Crystal record: Ga2PbBr6 (R3)

The starting structure is a guess, made by putting other elements into another crystal's structure, and relaxing or resizing it with learned potentials.

Method
Structure relaxed by r2SCAN+D3(BJ) in the program VASP. Also run on that structure: the hybrid HSE06+D3(BJ) (VASP). Relaxed separately: rev-vdW-DF2 (VASP).

Computing times, on virtual CPUs of a shared AMD EPYC server
Method | k-points | One run
r2SCAN+D3(BJ) (VASP) | 5×5×5 | not given
rev-vdW-DF2 (VASP) | 5×5×5 | not given
rSCAN (GPAW) | 5×5×5 | 10 min on 8 CPUs
HSE06+D3(BJ) (VASP) | 3×3×3 | not given
DD-r2SCANH (VASP) | 3×3×3 | not given
One run is the wall time to compute the 9-atom cell from scratch, at fixed geometry with those k-points, plus any analysis of its bands, orbitals and charges, which differs between methods. One run of DD-r2SCANH (VASP) leaves out the run for its permittivity.

Spin-orbit coupling is left out of the properties listed below, though the crystal holds Pb. The formation energy's elemental references include the Br2 molecule.

Properties
Property | r2SCAN+D3(BJ) | HSE06+D3(BJ) | rev-vdW-DF2
Band gap (eV) | 2.92 | 3.41 | 2.28
Formation energy (eV/atom) | −1.118 | n/a | −1.031
Volume per atom (Å³) | 33.31 | n/a | 33.27
Bulk modulus (GPa) | 9 | n/a | 10
Harmonic-mean electron mass (m_e) | 0.514 | n/a | n/a
Harmonic-mean hole mass (m_e) | 1.09 | n/a | n/a

In r2SCAN+D3(BJ) the gap is direct; the valence edge is mainly Br p. Local-orbital LDA in the program SIESTA disagrees on the volume per atom, giving 29.11 Å³. The hybrid DD-r2SCANH in the program VASP disagrees on the band gap, giving 4.34 eV.

Stability
At 0 K, rev-vdW-DF2 finds no imaginary vibration at the zone centre.

Structure
data_Ga2PbBr6
_symmetry_space_group_name_H-M 'R3'
_symmetry_Int_Tables_number 146
_cell_length_a 6.861
_cell_length_b 6.861
_cell_length_c 22.058
_cell_angle_alpha 90
_cell_angle_beta 90
_cell_angle_gamma 120
loop_
_atom_site_label
_atom_site_fract_x
_atom_site_fract_y
_atom_site_fract_z
Ga1 0 0 0.2789
Ga2 0 0 0.3867
Br1 0.0098 0.3398 0.0928
Br2 0.3292 0.322 0.2398
Pb1 0 0 0